Relaxed structures from a DFT study of interstitial C inside the layer in free-standing monolayer 2H-WSe2

They can include metastable forms and reference structures, such as a clean host or a free molecule. Learned potentials proposed many of the starting structures, and made any amorphous part.

A slab (CSe72W36, charge +2), relaxed in r2SCAN+rVV10:
109
Lattice="19.7951 0 0 -9.8975 17.143 0 0 0 19" pbc="T T F"
Se -6.467 13.218 7.742
Se 3.27 1.888 7.834
Se 6.58 1.892 7.839
Se 9.876 1.905 7.831
Se 13.163 1.919 7.829
Se -0.053 1.968 7.798
Se 16.449 1.956 7.829
Se -1.666 4.793 7.825
Se 1.646 4.76 7.841
Se 4.943 4.753 7.833
Se 8.235 4.757 7.832
Se 11.527 4.763 7.832
Se 14.824 4.777 7.83
Se -3.284 7.611 7.829
Se 0.016 7.619 7.832
Se 3.311 7.619 7.833
Se 6.602 7.617 7.834
Se 9.895 7.613 7.834
Se 13.199 7.606 7.829
Se -4.899 10.424 7.829
Se 11.577 10.448 7.836
Se -1.618 10.463 7.83
Se 1.673 10.476 7.834
Se 4.969 10.486 7.838
Se 8.263 10.481 7.836
Se -3.252 13.31 7.838
Se 0.024 13.327 7.832
Se 3.312 13.342 7.834
Se 9.927 13.298 7.829
Se 6.61 13.354 7.825
Se -4.945 16.155 7.837
Se -1.65 16.184 7.83
Se 1.632 16.195 7.832
Se 4.903 16.212 7.832
Se 8.131 16.257 7.794
Se -8.261 16.154 7.866
W 9.882 0.002 9.501
W 13.163 0.019 9.501
W 16.431 0.054 9.501
W 19.657 0.127 9.5
W 1.612 2.841 9.5
W 4.922 2.845 9.5
W 8.23 2.854 9.501
W 11.521 2.862 9.501
W 14.805 2.88 9.501
W 18.105 2.904 9.5
W -0.007 5.717 9.501
W 3.303 5.712 9.501
W 6.592 5.708 9.501
W 9.883 5.71 9.501
W 13.179 5.714 9.501
W 16.485 5.719 9.501
W 14.862 8.539 9.501
W -1.633 8.564 9.501
W 1.666 8.57 9.501
W 4.961 8.574 9.501
W 8.251 8.573 9.501
W 11.556 8.554 9.5
W -6.538 11.379 9.5
W -3.265 11.4 9.5
W 0.023 11.423 9.501
W 3.317 11.437 9.501
W 9.932 11.412 9.5
W 6.621 11.455 9.501
W -7.976 14.078 9.5
W -4.931 14.231 9.5
W -1.62 14.281 9.501
W 1.659 14.291 9.501
W 4.958 14.304 9.501
W 8.214 14.356 9.5
C 10.324 15.332 9.5
W -6.59 17.124 9.5
W -3.306 17.12 9.5
Se -8.261 16.154 11.134
Se 3.27 1.888 11.166
Se 6.58 1.892 11.162
Se 9.876 1.905 11.17
Se 13.163 1.919 11.173
Se -0.052 1.968 11.202
Se 16.449 1.956 11.172
Se -1.665 4.793 11.176
Se 1.646 4.76 11.16
Se 4.943 4.752 11.168
Se 8.235 4.756 11.17
Se 11.527 4.763 11.17
Se 14.825 4.777 11.171
Se -3.284 7.611 11.172
Se 0.016 7.619 11.169
Se 3.311 7.619 11.168
Se 6.602 7.617 11.168
Se 9.895 7.614 11.167
Se 13.199 7.606 11.172
Se -4.899 10.424 11.172
Se 11.577 10.448 11.165
Se -1.618 10.463 11.172
Se 1.673 10.476 11.168
Se 4.969 10.486 11.163
Se 8.263 10.481 11.165
Se -3.253 13.31 11.163
Se 0.023 13.327 11.17
Se 3.312 13.342 11.167
Se 9.927 13.298 11.171
Se 6.611 13.354 11.176
Se -4.945 16.155 11.163
Se -1.651 16.184 11.171
Se 1.632 16.195 11.17
Se 4.904 16.212 11.17
Se 8.132 16.257 11.207
Se -6.467 13.219 11.258

A slab (CSe72W36, charge +2, net moment 2 μB), relaxed in r2SCAN+rVV10:
109
Lattice="19.7951 0 0 -9.8975 17.143 0 0 0 19" pbc="T T F"
Se 3.279 1.9 7.838
Se 6.589 1.898 7.837
Se 9.887 1.902 7.831
Se 13.18 1.913 7.833
Se 16.477 1.942 7.831
Se -0.023 1.985 7.772
Se -1.66 4.791 7.832
Se 1.656 4.775 7.838
Se 4.947 4.756 7.83
Se 8.24 4.757 7.832
Se 11.541 4.761 7.832
Se 14.837 4.77 7.829
Se -3.284 7.62 7.829
Se 0.012 7.624 7.83
Se 3.305 7.625 7.831
Se 6.603 7.614 7.831
Se 9.898 7.609 7.833
Se 13.201 7.609 7.829
Se -4.915 10.442 7.833
Se -1.63 10.472 7.83
Se 1.666 10.479 7.832
Se 4.961 10.477 7.837
Se 8.249 10.47 7.835
Se 11.575 10.453 7.834
Se -6.503 13.257 7.753
Se -3.266 13.323 7.837
Se 0.015 13.328 7.83
Se 3.303 13.34 7.836
Se 6.589 13.333 7.796
Se 9.919 13.272 7.829
Se -8.251 16.179 7.841
Se -4.952 16.167 7.84
Se -1.652 16.188 7.83
Se 1.642 16.195 7.831
Se 4.926 16.197 7.832
Se 8.172 16.247 7.822
W 13.182 0.008 9.5
W 16.444 0.046 9.5
W -0.044 0.181 9.5
W -1.653 2.89 9.5
W 1.616 2.861 9.5
W 4.934 2.853 9.5
W 8.243 2.854 9.5
W 11.531 2.86 9.5
W 14.829 2.873 9.5
W 0 5.726 9.5
W 3.312 5.722 9.5
W 6.593 5.709 9.5
W 9.892 5.705 9.5
W 13.193 5.714 9.5
W 16.485 5.727 9.5
W -4.936 8.547 9.5
W -1.633 8.572 9.501
W 1.657 8.577 9.5
W 4.957 8.566 9.5
W 8.251 8.565 9.5
W 11.556 8.556 9.5
W -6.554 11.41 9.5
W -3.277 11.414 9.5
W 0.015 11.424 9.501
W 3.311 11.433 9.5
W 9.918 11.388 9.5
W 6.605 11.453 9.5
W -8.038 14.139 9.5
W -4.944 14.241 9.5
W -1.625 14.287 9.5
W 1.65 14.292 9.5
W 4.964 14.283 9.5
W 8.185 14.27 9.499
C 10.115 15.295 9.499
W -6.606 17.13 9.5
W -3.304 17.129 9.5
W -0.009 17.141 9.5
Se 3.279 1.9 11.161
Se 6.588 1.898 11.163
Se 9.887 1.902 11.169
Se 13.18 1.913 11.168
Se 16.477 1.942 11.169
Se -0.023 1.985 11.227
Se -1.659 4.791 11.169
Se 1.656 4.775 11.162
Se 4.947 4.755 11.17
Se 8.24 4.757 11.169
Se 11.541 4.761 11.169
Se 14.837 4.77 11.172
Se -3.284 7.62 11.172
Se 0.012 7.623 11.171
Se 3.305 7.624 11.169
Se 6.603 7.614 11.169
Se 9.898 7.609 11.167
Se 13.201 7.61 11.172
Se -4.916 10.442 11.168
Se -1.63 10.472 11.171
Se 1.666 10.479 11.169
Se 4.961 10.477 11.163
Se 8.25 10.47 11.165
Se 11.575 10.453 11.166
Se -6.504 13.257 11.247
Se -3.266 13.323 11.163
Se 0.015 13.328 11.171
Se 3.304 13.34 11.164
Se 6.589 13.333 11.203
Se 9.919 13.272 11.17
Se -8.251 16.179 11.158
Se -4.952 16.167 11.16
Se -1.652 16.188 11.171
Se 1.642 16.195 11.169
Se 4.926 16.197 11.168
Se 8.172 16.247 11.178

A slab (CSe72W36), relaxed in r2SCAN+rVV10:
109
Lattice="19.7951 0 0 -9.8975 17.143 0 0 0 19" pbc="T T F"
Se 3.304 1.922 7.837
Se 6.601 1.906 7.837
Se 9.898 1.906 7.834
Se 13.195 1.906 7.836
Se 16.493 1.922 7.837
Se 0.001 1.974 7.773
Se -1.654 4.777 7.838
Se 1.655 4.777 7.838
Se 4.952 4.767 7.833
Se 8.25 4.761 7.834
Se 11.547 4.761 7.834
Se 14.844 4.767 7.833
Se -3.295 7.621 7.832
Se 0.001 7.624 7.833
Se 3.296 7.621 7.832
Se 6.596 7.614 7.833
Se 9.898 7.616 7.837
Se 13.201 7.614 7.833
Se -4.937 10.465 7.838
Se -1.645 10.474 7.832
Se 1.646 10.474 7.832
Se 4.939 10.464 7.837
Se 8.236 10.464 7.837
Se 11.561 10.464 7.837
Se -6.538 13.299 7.773
Se -3.283 13.33 7.838
Se 0 13.329 7.831
Se 3.284 13.33 7.837
Se 6.539 13.299 7.773
Se 9.898 13.275 7.839
Se -8.197 16.22 7.839
Se -4.931 16.185 7.837
Se -1.643 16.19 7.833
Se 1.644 16.19 7.832
Se 4.933 16.185 7.836
Se 8.199 16.219 7.839
W 3.339 0.022 9.5
W 9.898 0.002 9.5
W 16.458 0.022 9.5
W 0.001 0.166 9.5
W -1.633 2.87 9.5
W 1.635 2.87 9.5
W 4.954 2.868 9.5
W 8.251 2.858 9.5
W 11.546 2.858 9.5
W 14.843 2.868 9.5
W -3.305 5.724 9.5
W 0.001 5.726 9.5
W 3.306 5.724 9.5
W 6.601 5.713 9.5
W 9.898 5.712 9.5
W 13.196 5.713 9.5
W -4.943 8.561 9.5
W -1.647 8.572 9.5
W 1.649 8.573 9.5
W 4.945 8.561 9.5
W 8.241 8.562 9.5
W 11.555 8.563 9.5
W -6.579 11.436 9.5
W -3.289 11.423 9.5
W 0.001 11.427 9.5
W 3.29 11.423 9.5
W 6.58 11.436 9.5
W 9.898 11.384 9.5
W -8.104 14.203 9.5
W 8.104 14.202 9.5
W -4.945 14.266 9.5
W -1.638 14.287 9.5
W 1.639 14.286 9.499
W 4.946 14.265 9.499
C 9.898 15.238 9.5
W -3.287 17.141 9.5
W 3.288 17.141 9.499
Se 3.304 1.922 11.163
Se 6.602 1.906 11.163
Se 9.898 1.906 11.165
Se 13.195 1.906 11.163
Se 16.493 1.922 11.163
Se 0.001 1.974 11.227
Se -1.654 4.777 11.163
Se 1.655 4.777 11.163
Se 4.952 4.767 11.167
Se 8.25 4.761 11.166
Se 11.547 4.761 11.166
Se 14.844 4.767 11.167
Se -3.295 7.621 11.168
Se 0.001 7.624 11.168
Se 3.296 7.621 11.168
Se 6.596 7.614 11.167
Se 9.898 7.616 11.163
Se 13.201 7.614 11.167
Se -4.937 10.464 11.163
Se -1.645 10.474 11.167
Se 1.646 10.474 11.167
Se 4.939 10.465 11.162
Se 8.236 10.464 11.163
Se 11.561 10.464 11.163
Se -6.538 13.299 11.227
Se -3.283 13.33 11.163
Se 0.001 13.329 11.168
Se 3.284 13.33 11.162
Se 6.539 13.299 11.227
Se 9.898 13.275 11.162
Se -8.197 16.22 11.162
Se -4.931 16.185 11.163
Se -1.643 16.19 11.167
Se 1.644 16.19 11.167
Se 4.933 16.185 11.163
Se 8.199 16.219 11.161

A slab (CSe72W36), relaxed in r2SCAN+rVV10:
109
Lattice="19.7951 0 0 -9.8975 17.143 0 0 0 19" pbc="T T F"
Se 0.054 1.937 7.839
Se 3.32 1.902 7.838
Se 6.608 1.907 7.834
Se 9.895 1.907 7.834
Se 13.184 1.902 7.838
Se 16.45 1.936 7.839
Se -1.645 4.833 7.773
Se 1.658 4.782 7.838
Se 4.955 4.766 7.838
Se 8.252 4.766 7.835
Se 11.548 4.766 7.837
Se 14.846 4.782 7.837
Se -3.3 7.637 7.837
Se 0.009 7.637 7.838
Se 3.306 7.627 7.834
Se 6.603 7.621 7.835
Se 9.9 7.621 7.834
Se 13.198 7.627 7.833
Se -4.941 10.481 7.831
Se -1.645 10.484 7.832
Se 1.65 10.481 7.832
Se 4.949 10.474 7.833
Se 8.252 10.476 7.837
Se 11.554 10.474 7.832
Se -6.583 13.325 7.837
Se -3.291 13.334 7.832
Se 0 13.334 7.833
Se 3.292 13.324 7.838
Se 6.589 13.324 7.837
Se 9.915 13.324 7.836
Se 8.252 16.136 7.839
Se -8.184 16.159 7.772
Se -4.929 16.19 7.838
Se -1.645 16.19 7.833
Se 1.638 16.19 7.838
Se 4.893 16.159 7.773
W 6.614 0.004 9.501
W 9.89 0.004 9.501
C 18.15 0.955 9.5
W 1.692 2.882 9.501
W 4.964 2.858 9.501
W 8.252 2.862 9.501
W 11.54 2.858 9.501
W 14.812 2.882 9.501
W -1.646 3.026 9.5
W -3.279 5.73 9.5
W -0.012 5.73 9.501
W 3.307 5.728 9.501
W 6.604 5.718 9.501
W 9.899 5.718 9.501
W 13.197 5.728 9.5
W -4.951 8.584 9.499
W -1.645 8.586 9.5
W 1.66 8.584 9.501
W 4.954 8.573 9.501
W 8.252 8.572 9.5
W 11.55 8.573 9.5
W -6.589 11.421 9.499
W -3.293 11.433 9.499
W 0.002 11.433 9.5
W 3.298 11.421 9.501
W 6.595 11.422 9.5
W 9.909 11.422 9.499
W 8.252 14.244 9.5
W -8.225 14.296 9.499
W -4.935 14.283 9.5
W -1.645 14.287 9.5
W 1.644 14.283 9.501
W 4.934 14.296 9.5
W -9.749 17.062 9.5
W -6.591 17.125 9.5
W 3.3 17.126 9.501
W 6.459 17.063 9.5
Se 0.054 1.936 11.162
Se 3.32 1.902 11.164
Se 6.608 1.907 11.168
Se 9.896 1.907 11.168
Se 13.184 1.902 11.164
Se 16.45 1.936 11.162
Se -1.646 4.834 11.228
Se 1.657 4.782 11.164
Se 4.955 4.766 11.165
Se 8.252 4.766 11.167
Se 11.549 4.766 11.164
Se 14.846 4.782 11.163
Se -3.3 7.638 11.162
Se 0.009 7.637 11.163
Se 3.306 7.627 11.168
Se 6.604 7.621 11.167
Se 9.901 7.621 11.166
Se 13.198 7.628 11.167
Se -4.941 10.481 11.168
Se -1.646 10.484 11.167
Se 1.65 10.481 11.169
Se 4.95 10.474 11.168
Se 8.252 10.476 11.163
Se 11.555 10.474 11.167
Se -6.583 13.324 11.162
Se -3.291 13.334 11.167
Se 0 13.334 11.168
Se 3.292 13.324 11.163
Se 6.59 13.324 11.163
Se 9.915 13.324 11.163
Se 8.252 16.135 11.161
Se -8.184 16.159 11.227
Se -4.929 16.19 11.163
Se -1.646 16.189 11.169
Se 1.638 16.19 11.163
Se 4.894 16.159 11.227

A slab (CSe72W36), relaxed in r2SCAN+rVV10:
109
Lattice="19.7951 0 0 -9.8975 17.143 0 0 0 19" pbc="T T F"
Se 3.305 1.92 7.837
Se 6.602 1.904 7.836
Se 9.899 1.904 7.834
Se 13.197 1.904 7.836
Se 16.494 1.92 7.836
Se 0.002 1.971 7.772
Se -1.652 4.775 7.837
Se 1.657 4.775 7.837
Se 4.953 4.766 7.832
Se 8.251 4.76 7.833
Se 11.548 4.76 7.833
Se 14.846 4.766 7.832
Se -3.293 7.62 7.831
Se 0.003 7.622 7.832
Se 3.298 7.62 7.831
Se 6.597 7.613 7.832
Se 9.9 7.615 7.836
Se 13.202 7.613 7.832
Se -4.935 10.463 7.837
Se -1.643 10.473 7.832
Se 1.648 10.473 7.832
Se 4.941 10.464 7.838
Se 8.238 10.463 7.837
Se 11.563 10.463 7.837
Se -6.536 13.297 7.773
Se -3.281 13.328 7.837
Se 0.003 13.328 7.831
Se 3.287 13.329 7.838
Se 6.542 13.298 7.773
Se 9.901 13.274 7.839
Se -8.196 16.217 7.839
Se -4.93 16.183 7.837
Se -1.642 16.188 7.833
Se 1.646 16.189 7.833
Se 4.935 16.184 7.837
Se 8.2 16.218 7.839
W 3.339 0.02 9.5
W 9.9 0 9.499
W 16.46 0.021 9.5
W 0.003 0.165 9.5
W -1.632 2.868 9.499
W 1.636 2.868 9.499
W 4.954 2.866 9.499
W 8.252 2.857 9.499
W 11.547 2.857 9.499
W 14.845 2.866 9.499
W -3.303 5.722 9.499
W 0.003 5.724 9.499
W 3.308 5.722 9.499
W 6.602 5.712 9.499
W 9.899 5.71 9.499
W 13.197 5.712 9.499
W -4.941 8.56 9.499
W -1.645 8.571 9.499
W 1.65 8.571 9.499
W 4.946 8.56 9.499
W 8.243 8.561 9.5
W 11.557 8.561 9.5
W -6.577 11.434 9.5
W -3.287 11.422 9.5
W 0.003 11.425 9.5
W 3.292 11.422 9.5
W 6.582 11.435 9.5
W 9.9 11.382 9.501
W -8.101 14.201 9.501
W 8.107 14.201 9.501
W -4.943 14.264 9.5
W -1.636 14.285 9.5
W 1.641 14.285 9.5
W 4.949 14.264 9.5
C 9.901 15.237 9.501
W -3.286 17.139 9.5
W 3.29 17.139 9.5
Se 3.305 1.92 11.162
Se 6.602 1.905 11.162
Se 9.899 1.904 11.165
Se 13.196 1.905 11.163
Se 16.494 1.921 11.163
Se 0.002 1.972 11.227
Se -1.652 4.776 11.161
Se 1.657 4.776 11.161
Se 4.953 4.766 11.166
Se 8.251 4.76 11.165
Se 11.548 4.76 11.165
Se 14.846 4.766 11.166
Se -3.293 7.62 11.168
Se 0.003 7.622 11.167
Se 3.298 7.62 11.167
Se 6.597 7.612 11.166
Se 9.9 7.615 11.163
Se 13.202 7.612 11.166
Se -4.935 10.463 11.162
Se -1.643 10.472 11.167
Se 1.648 10.472 11.167
Se 4.941 10.463 11.162
Se 8.237 10.462 11.163
Se 11.563 10.462 11.163
Se -6.535 13.297 11.228
Se -3.281 13.328 11.162
Se 0.003 13.328 11.168
Se 3.286 13.329 11.162
Se 6.542 13.298 11.227
Se 9.901 13.274 11.162
Se -8.196 16.217 11.162
Se -4.93 16.183 11.163
Se -1.642 16.188 11.167
Se 1.646 16.189 11.167
Se 4.934 16.184 11.163
Se 8.2 16.218 11.162

A slab (CSe72W36, charge +1, net moment 1 μB), relaxed in HSE06:
109
Lattice="19.7233 0 0 -9.8616 17.0809 0 0 0 19" pbc="T T F"
Se -0.016 1.926 7.8
Se 3.282 1.892 7.841
Se 6.571 1.897 7.839
Se 9.852 1.906 7.836
Se 13.128 1.911 7.836
Se 16.408 1.928 7.836
Se -1.649 4.749 7.837
Se 1.645 4.739 7.842
Se 4.932 4.743 7.836
Se 8.215 4.75 7.836
Se 11.495 4.754 7.836
Se 14.781 4.757 7.835
Se -3.275 7.582 7.834
Se 0.009 7.584 7.836
Se 3.291 7.587 7.836
Se 6.577 7.595 7.837
Se 9.862 7.603 7.84
Se 13.152 7.592 7.834
Se -4.895 10.409 7.839
Se -1.623 10.424 7.834
Se 1.65 10.431 7.835
Se 4.93 10.437 7.842
Se 11.527 10.443 7.844
Se 8.218 10.456 7.842
Se -6.446 13.219 7.753
Se -3.239 13.27 7.837
Se 0.012 13.277 7.834
Se 3.269 13.284 7.835
Se 6.518 13.279 7.793
Se -8.187 16.123 7.846
Se -4.912 16.116 7.842
Se -1.638 16.131 7.834
Se 1.626 16.137 7.835
Se 4.885 16.139 7.835
Se 8.122 16.185 7.824
Se 9.881 13.288 7.851
W 9.853 0.007 9.5
W 13.119 0.011 9.5
W 16.366 0.036 9.5
W -0.048 0.086 9.5
W 1.623 2.833 9.5
W 4.925 2.846 9.5
W -1.649 2.853 9.5
W 8.212 2.853 9.5
W 11.491 2.858 9.5
W 14.769 2.866 9.5
W -0.001 5.69 9.5
W 3.291 5.691 9.499
W 6.574 5.697 9.499
W 9.856 5.702 9.5
W 13.14 5.701 9.5
W 16.432 5.693 9.5
W -4.917 8.52 9.5
W -1.632 8.531 9.5
W 1.65 8.534 9.5
W 4.932 8.536 9.499
W 11.516 8.546 9.5
W 8.215 8.554 9.5
W -6.525 11.384 9.5
W -3.256 11.371 9.5
W 0.012 11.38 9.5
W 3.284 11.387 9.5
W 6.568 11.413 9.5
W 9.875 11.393 9.5
W -7.966 14.097 9.5
W -4.893 14.199 9.5
W -1.617 14.233 9.5
W 1.637 14.238 9.5
W 4.908 14.233 9.5
W 8.083 14.222 9.5
C 10.007 15.036 9.5
W -6.555 17.072 9.5
W -3.278 17.074 9.5
Se 9.881 13.288 11.149
Se -0.016 1.927 11.199
Se 3.282 1.892 11.159
Se 6.571 1.897 11.16
Se 9.852 1.906 11.163
Se 13.128 1.911 11.163
Se 16.408 1.928 11.164
Se -1.649 4.749 11.162
Se 1.645 4.739 11.158
Se 4.932 4.744 11.163
Se 8.214 4.75 11.163
Se 11.495 4.754 11.163
Se 14.781 4.757 11.165
Se -3.275 7.582 11.165
Se 0.009 7.584 11.164
Se 3.291 7.587 11.163
Se 6.577 7.595 11.163
Se 9.861 7.603 11.159
Se 13.152 7.592 11.165
Se -4.895 10.409 11.161
Se -1.622 10.424 11.166
Se 1.65 10.43 11.164
Se 4.93 10.437 11.157
Se 11.527 10.443 11.156
Se 8.218 10.456 11.158
Se -6.446 13.219 11.247
Se -3.239 13.27 11.163
Se 0.012 13.277 11.166
Se 3.269 13.284 11.164
Se 6.518 13.279 11.207
Se -8.187 16.123 11.154
Se -4.912 16.116 11.158
Se -1.638 16.131 11.166
Se 1.626 16.137 11.165
Se 4.885 16.139 11.164
Se 8.121 16.185 11.176

A slab (CSe72W36), relaxed in HSE06:
109
Lattice="19.7233 0 0 -9.8616 17.0809 0 0 0 19" pbc="T T F"
Se 3.291 1.916 7.84
Se 6.576 1.899 7.841
Se 9.861 1.899 7.838
Se 13.146 1.899 7.842
Se 16.431 1.916 7.841
Se -0.001 1.971 7.777
Se 8.218 4.744 7.838
Se 11.503 4.744 7.838
Se -1.65 4.761 7.841
Se 1.648 4.762 7.841
Se 4.933 4.751 7.836
Se 14.788 4.75 7.837
Se -3.284 7.593 7.835
Se -0.001 7.597 7.836
Se 3.283 7.594 7.836
Se 6.57 7.586 7.837
Se 9.86 7.589 7.841
Se 13.152 7.586 7.836
Se -4.919 10.425 7.84
Se -1.64 10.436 7.836
Se 1.639 10.436 7.836
Se 4.918 10.425 7.842
Se 8.203 10.426 7.841
Se 11.518 10.426 7.84
Se -6.511 13.248 7.776
Se 6.509 13.248 7.777
Se 9.861 13.232 7.85
Se -3.27 13.281 7.841
Se 0 13.281 7.836
Se 3.269 13.281 7.842
Se -4.914 16.126 7.84
Se -1.637 16.132 7.836
Se 1.636 16.132 7.837
Se 4.912 16.126 7.842
Se -8.172 16.158 7.849
Se 8.17 16.159 7.85
W 3.327 0.023 9.499
W 9.861 0.002 9.501
W 16.395 0.024 9.501
W -0.001 0.169 9.5
W 8.22 2.848 9.5
W 11.502 2.848 9.501
W -1.63 2.862 9.5
W 1.628 2.862 9.499
W 4.934 2.858 9.5
W 14.788 2.859 9.501
W -3.295 5.703 9.5
W -0.001 5.706 9.5
W 3.293 5.703 9.5
W 6.575 5.693 9.5
W 9.861 5.691 9.5
W 13.146 5.693 9.5
W -4.926 8.53 9.5
W -1.643 8.541 9.5
W 1.641 8.541 9.5
W 4.925 8.53 9.501
W 8.209 8.531 9.5
W 11.513 8.531 9.5
W 9.861 11.341 9.499
W -6.554 11.392 9.499
W -3.277 11.381 9.499
W -0.001 11.385 9.5
W 3.276 11.381 9.501
W 6.553 11.392 9.501
W -8.071 14.149 9.499
W -4.925 14.213 9.499
W -1.633 14.235 9.5
W 1.631 14.235 9.501
W 4.923 14.214 9.502
W 8.07 14.15 9.5
C 9.862 15.182 9.499
W -3.276 17.078 9.5
W 3.274 17.078 9.501
Se 9.861 13.232 11.149
Se -8.172 16.158 11.15
Se 3.29 1.915 11.159
Se 6.576 1.899 11.159
Se 9.861 1.899 11.163
Se 13.146 1.9 11.16
Se 16.431 1.916 11.16
Se -0.001 1.971 11.223
Se 8.218 4.744 11.163
Se 11.503 4.744 11.163
Se -1.649 4.762 11.159
Se 1.648 4.761 11.159
Se 4.933 4.75 11.164
Se 14.789 4.751 11.164
Se -3.284 7.594 11.165
Se -0.001 7.596 11.164
Se 3.282 7.593 11.165
Se 6.57 7.586 11.164
Se 9.861 7.589 11.16
Se 13.152 7.586 11.164
Se -4.919 10.425 11.158
Se -1.64 10.436 11.164
Se 1.638 10.435 11.164
Se 4.918 10.425 11.16
Se 8.205 10.426 11.16
Se 11.518 10.426 11.159
Se -6.511 13.248 11.223
Se 6.511 13.249 11.224
Se -3.271 13.281 11.158
Se -0.001 13.281 11.165
Se 3.269 13.281 11.16
Se -4.914 16.126 11.159
Se -1.638 16.132 11.164
Se 1.636 16.132 11.165
Se 4.913 16.127 11.161
Se 8.171 16.159 11.15

A slab (CSe72W36, charge -1, net moment 1 μB), relaxed in r2SCAN+rVV10:
109
Lattice="19.7951 0 0 -9.8975 17.143 0 0 0 19" pbc="T T F"
Se 0.053 1.935 7.845
Se 3.317 1.901 7.837
Se 6.605 1.909 7.835
Se 9.897 1.908 7.832
Se 13.186 1.895 7.844
Se 16.447 1.932 7.838
Se -1.643 4.826 7.771
Se 1.655 4.78 7.836
Se 4.957 4.767 7.83
Se 8.252 4.766 7.833
Se 11.552 4.768 7.831
Se 14.849 4.782 7.839
Se -3.302 7.635 7.841
Se 0.009 7.634 7.84
Se 3.305 7.623 7.835
Se 6.604 7.622 7.833
Se 9.901 7.621 7.833
Se 13.198 7.626 7.83
Se -4.938 10.483 7.824
Se -1.646 10.482 7.831
Se 1.652 10.483 7.828
Se 4.95 10.475 7.831
Se 8.255 10.478 7.831
Se 11.554 10.474 7.829
Se -6.586 13.323 7.84
Se -3.292 13.334 7.831
Se 0 13.334 7.832
Se 3.292 13.325 7.835
Se 6.584 13.33 7.844
Se 9.916 13.327 7.84
Se 8.247 16.135 7.836
Se -8.189 16.165 7.77
Se -4.932 16.191 7.838
Se -1.643 16.19 7.828
Se 1.639 16.189 7.835
Se 4.901 16.164 7.759
W 9.892 0.003 9.497
C 18.146 0.952 9.504
W 1.698 2.887 9.502
W 4.957 2.869 9.498
W 8.255 2.862 9.496
W 11.535 2.868 9.497
W 14.816 2.884 9.5
W -1.653 3.025 9.503
W -3.271 5.721 9.5
W -0.013 5.724 9.5
W 3.312 5.717 9.498
W 6.602 5.717 9.496
W 9.905 5.715 9.496
W 13.195 5.728 9.497
W -4.957 8.594 9.497
W -1.644 8.585 9.498
W 1.657 8.59 9.497
W 4.956 8.576 9.496
W 8.252 8.579 9.496
W 11.553 8.576 9.496
W -6.585 11.41 9.497
W -3.295 11.431 9.496
W 0.005 11.428 9.496
W 3.299 11.421 9.497
W 6.6 11.413 9.497
W 9.909 11.419 9.497
W 8.254 14.248 9.5
W -8.227 14.31 9.5
W -4.935 14.285 9.497
W -1.647 14.291 9.496
W 1.646 14.285 9.497
W 4.922 14.318 9.499
W -9.755 17.056 9.503
W -6.596 17.125 9.5
W -3.281 17.141 9.497
W 3.312 17.105 9.499
W 6.454 17.059 9.502
Se 0.055 1.936 11.162
Se 3.32 1.902 11.163
Se 6.606 1.909 11.159
Se 9.896 1.908 11.162
Se 13.183 1.896 11.154
Se 16.445 1.932 11.167
Se -1.643 4.829 11.231
Se 1.657 4.782 11.164
Se 4.959 4.768 11.165
Se 8.253 4.766 11.159
Se 11.55 4.769 11.163
Se 14.847 4.783 11.16
Se -3.303 7.638 11.156
Se 0.009 7.636 11.157
Se 3.306 7.624 11.159
Se 6.604 7.622 11.159
Se 9.9 7.621 11.158
Se 13.197 7.627 11.163
Se -4.938 10.483 11.169
Se -1.646 10.483 11.162
Se 1.652 10.484 11.166
Se 4.95 10.474 11.162
Se 8.255 10.477 11.162
Se 11.554 10.473 11.163
Se -6.584 13.321 11.155
Se -3.291 13.334 11.162
Se 0 13.334 11.161
Se 3.291 13.324 11.16
Se 6.583 13.327 11.153
Se 9.917 13.324 11.158
Se 8.247 16.133 11.168
Se -8.186 16.163 11.232
Se -4.929 16.19 11.158
Se -1.643 16.19 11.165
Se 1.637 16.188 11.16
Se 4.899 16.162 11.241
